Relaxed surfaces of ZrSbSc3Te3Rh4 (P-43m)

Miller indices refer to the conventional cell with roughly a = 6.3 Å. A slab's termination, or an adsorbate's site, needn't be the most stable one. Unless it was free, the lattice is the bulk crystal's, which may come from another functional.

A (110) slab (12 Rh, 3 Sb, 9 Sc, 9 Te and 3 Zr atoms), relaxed in r2SCAN with the first 12 atoms held:
36
Lattice="6.2862 0 0 0 8.89 0 0 0 26.16" pbc="T T F"
Zr 0 0 11.945
Te 3.143 0 11.945
Rh 4.748 2.175 11.945
Sc 0 4.445 11.945
Sb 3.143 4.445 11.945
Rh 4.748 6.715 11.945
Rh 1.538 0 14.12
Te 0 2.222 14.167
Sc 3.143 2.222 14.167
Rh 1.538 4.445 14.215
Te 0 6.667 14.167
Sc 3.143 6.667 14.167
Te 2.991 4.445 7.309
Sb 3.079 0 7.391
Sc 6.213 0 7.617
Zr 6.2 4.445 7.589
Rh 4.732 2.305 7.701
Rh 4.732 6.585 7.701
Te 0.027 2.218 9.743
Sc 3.153 2.24 9.685
Rh 1.47 4.445 9.685
Te 0.027 6.672 9.743
Sc 3.153 6.65 9.685
Rh 1.497 0 9.793
Sb 3.179 0 16.33
Sc 0.019 0 16.435
Rh 4.699 2.266 16.361
Zr 0.008 4.445 16.438
Te 3.163 4.445 16.378
Rh 4.699 6.624 16.361
Rh 1.549 0 18.4
Sc 3.023 2.168 18.439
Rh 1.519 4.445 18.4
Sc 3.023 6.722 18.439
Te 6.133 2.214 18.793
Te 6.133 6.676 18.793

A (110) slab (12 Rh, 3 Sb, 9 Sc, 9 Te and 3 Zr atoms), relaxed in r2SCAN:
36
Lattice="6.2862 0 0 0 8.89 0 0 0 28.3349" pbc="T T F"
Te 5.94 6.797 7.329
Rh 1.446 4.864 7.723
Sc 2.919 6.769 7.868
Te 3.183 4.302 9.636
Sb 3.141 0.038 9.724
Zr 0.02 4.489 9.739
Sc 0.018 8.794 9.718
Rh 4.706 6.593 9.828
Rh 4.829 2.19 9.895
Te 0.113 2.182 11.932
Sc 3.244 2.186 11.938
Rh 1.588 4.412 11.893
Te 0.046 6.626 11.963
Sc 3.174 6.609 11.951
Rh 1.564 8.84 12.006
Rh 4.839 2.141 14.167
Sc 0.062 4.4 14.167
Sb 3.208 4.393 14.167
Rh 4.798 6.665 14.167
Zr 0.05 8.85 14.167
Te 3.203 8.85 14.167
Rh 1.564 8.84 16.329
Te 0.113 2.182 16.403
Sc 3.244 2.186 16.397
Rh 1.588 4.412 16.442
Te 0.046 6.626 16.372
Sc 3.174 6.609 16.384
Rh 4.829 2.19 18.44
Rh 4.706 6.593 18.507
Sb 3.141 0.038 18.611
Zr 0.02 4.489 18.596
Sc 0.018 8.794 18.617
Te 3.183 4.302 18.699
Sc 2.919 6.769 20.467
Rh 1.446 4.864 20.611
Te 5.94 6.797 21.006

A (100) slab (8 Rh, 2 Sb, 6 Sc, 6 Te and 2 Zr atoms), relaxed in r2SCAN with the first 10 atoms held:
24
Lattice="6.2862 0 0 0 6.2862 0 0 0 27.5723" pbc="T T F"
Te 0 0 12.181
Sc 3.143 0 12.181
Sc 0 3.143 12.181
Sb 3.143 3.143 12.181
Rh 4.748 1.538 13.786
Rh 1.538 4.748 13.786
Zr 0 0 15.324
Te 3.143 0 15.324
Te 0 3.143 15.324
Sc 3.143 3.143 15.324
Rh 1.501 4.786 7.875
Te 3.264 0.132 8.902
Te 6.154 3.022 8.902
Zr 0.026 6.261 9.102
Sc 3.06 3.227 9.185
Rh 1.541 1.538 10.609
Rh 4.748 4.745 10.609
Rh 1.533 1.537 16.816
Rh 4.749 4.754 16.816
Sc 3.213 0.072 18.41
Sc 6.215 3.073 18.41
Sb 3.032 3.254 18.505
Te 0.106 6.18 18.551
Rh 4.71 1.576 19.643

A (210) slab (16 Rh, 4 Sb, 12 Sc, 12 Te and 4 Zr atoms), relaxed in r2SCAN with the first 18 atoms held:
48
Lattice="6.2862 0 0 0 14.0563 0 0 0 26.1849" pbc="T T F"
Rh 1.538 10.557 11.627
Rh 4.748 3.559 11.687
Zr 0 5.623 12.375
Te 3.143 5.623 12.375
Te 0 12.651 12.375
Sc 3.143 12.651 12.375
Rh 1.538 0.688 13.123
Rh 4.748 7.686 13.062
Te 0 2.811 13.78
Sc 3.143 2.811 13.78
Sc 0 9.839 13.78
Sb 3.143 9.839 13.78
Rh 1.538 4.935 14.438
Rh 4.748 11.993 14.498
Zr 0 0 15.186
Te 3.143 0 15.186
Te 0 7.028 15.186
Sc 3.143 7.028 15.186
Rh 1.389 12.137 7.764
Te 5.997 0.133 7.966
Sb 3.039 6.972 8.114
Sc 6.147 6.914 8.347
Sc 2.928 14.015 8.399
Rh 1.535 2.052 9.046
Rh 4.784 9.026 9.037
Te 6.233 4.203 9.468
Te 3.154 11.152 9.455
Sc 3.12 4.247 9.56
Zr 6.271 11.297 9.572
Rh 4.672 13.301 10.319
Rh 1.487 6.287 10.376
Sc 0.019 1.381 10.907
Sc 3.17 8.411 10.919
Sb 3.177 1.44 11.012
Te 0.049 8.451 10.995
Rh 4.686 2.088 15.825
Rh 1.451 9.134 15.907
Sc 3.117 11.167 16.514
Sb 3.1 4.247 16.646
Sc 6.265 4.18 16.573
Te 0.005 11.33 16.711
Rh 4.692 6.412 17.136
Rh 1.542 13.515 17.119
Sc 2.972 1.608 17.755
Zr 6.112 8.457 17.86
Te 6.143 1.47 18.118
Te 2.862 8.269 18.224
Rh 4.621 10.231 18.418

A (111) slab (12 Rh, 3 Sb, 9 Sc, 9 Te and 3 Zr atoms), relaxed in r2SCAN with the first 12 atoms held:
36
Lattice="8.89 0 0 4.445 7.6989 0 0 0 24.0733" pbc="T T F"
Te 2.222 1.283 11.129
Te 6.667 1.283 11.129
Te 4.445 5.133 11.129
Sb 8.89 5.133 11.129
Rh 4.445 2.566 11.978
Rh 8.89 2.511 12.056
Rh 6.62 6.443 12.056
Rh 11.16 6.443 12.056
Zr 0 0 12.944
Sc 4.445 0 12.944
Sc 2.222 3.849 12.944
Sc 6.667 3.849 12.944
Te 4.445 0.004 7.576
Te 2.226 3.848 7.576
Te 6.664 3.848 7.576
Sb 0 0 7.79
Rh 8.89 5.133 8.403
Rh 2.216 1.28 8.479
Rh 6.673 1.28 8.479
Rh 4.445 5.14 8.479
Zr 4.445 2.566 9.268
Sc 8.89 2.612 9.287
Sc 6.707 6.393 9.287
Sc 11.073 6.393 9.287
Sb 4.445 2.566 14.764
Te 8.89 2.568 14.77
Te 6.669 6.415 14.77
Te 11.111 6.415 14.77
Rh 0 0 15.576
Rh 6.724 3.882 15.666
Rh 11.055 3.882 15.666
Rh 8.89 7.633 15.666
Sc 2.247 1.297 16.477
Sc 6.643 1.297 16.477
Sc 4.445 5.104 16.477
Zr 8.89 5.133 16.534
